Relaxed structures: Pm-3m TaIr3(111) on Fm-3m K2Pt(111)

1 cell of TaIr3(111) on 1 of K2Pt(111), with [01-1] along [10-1]; the film is strained by −3.6% and −3.6% in the plane and +1.5% along its normal. The learned potential PET-MAD placed the film on the substrate, for up to three pairs of terminations. DFT then relaxed up to 6 Å on each side of the interface, with the rest of the substrate held and the rest of the film rigid, and the same atoms of each slab alone.

The interface (18 Ir, 12 K, 6 Pt and 6 Ta atoms), relaxed in r2SCAN+rVV10:
42
Lattice="5.2999 0 0 -2.65 4.5899 0 0 0 50.4" pbc="T T F"
K 0.008 0.014 7.17
Pt 2.655 1.543 8.329
K 0.01 3.073 9.408
K 2.65 1.532 11.56
Pt 0 3.06 12.629
K 0 0 13.71
K 0 3.06 15.874
Pt 0 0 16.956
K 2.65 1.53 18.038
K 0 0 20.201
Pt 2.65 1.53 21.283
K 0 3.06 22.365
K 2.65 1.53 24.529
Pt 0 3.06 25.611
K 2.649 4.588 26.284
K 2.641 1.49 28.827
K -0.009 3.027 28.863
Pt 2.642 4.476 29.747
Ta -0.009 1.198 31.972
Ir 2.643 1.177 32.027
Ir -1.34 3.455 31.969
Ir 1.337 3.459 31.975
Ir -0.002 2.718 34.236
Ta 2.649 2.71 34.168
Ir 1.322 0.422 34.26
Ir 3.977 0.421 34.259
Ir 1.322 1.953 36.509
Ir 3.969 1.951 36.508
Ta -0.005 4.245 36.537
Ir 2.646 4.242 36.512
Ta -0.002 1.184 38.799
Ir 2.646 1.186 38.799
Ir -1.327 3.478 38.798
Ir 1.322 3.479 38.8
Ir 1.323 0.421 41.06
Ir 3.974 0.42 41.06
Ir -0.003 2.715 41.059
Ta 2.648 2.715 41.138
Ir 1.338 1.956 43.295
Ir 3.963 1.958 43.298
Ta 0.001 4.245 43.305
Ir 2.652 4.23 43.299

The strained slab of Pm-3m TaIr3(111) alone (18 Ir and 6 Ta atoms), relaxed in r2SCAN+rVV10:
24
Lattice="5.2999 0 0 -2.65 4.5899 0 0 0 25.6" pbc="T T F"
Ir 2.639 1.217 7.119
Ir -1.351 3.486 7.119
Ir 1.335 3.483 7.121
Ta -0.018 1.204 7.156
Ta 2.646 2.725 9.27
Ir 1.32 0.431 9.39
Ir 3.97 0.432 9.387
Ir -0.006 2.726 9.386
Ir 1.319 1.965 11.64
Ir 3.964 1.964 11.642
Ir 2.642 4.255 11.64
Ta -0.009 4.258 11.675
Ta -0.006 1.197 13.932
Ir 2.642 1.198 13.931
Ir -1.33 3.491 13.931
Ir 1.319 3.492 13.933
Ir 1.319 0.433 16.193
Ir 3.97 0.432 16.193
Ir -0.007 2.727 16.192
Ta 2.644 2.728 16.271
Ir 1.334 1.969 18.427
Ir 3.959 1.97 18.431
Ir 2.648 4.243 18.431
Ta -0.003 4.257 18.438
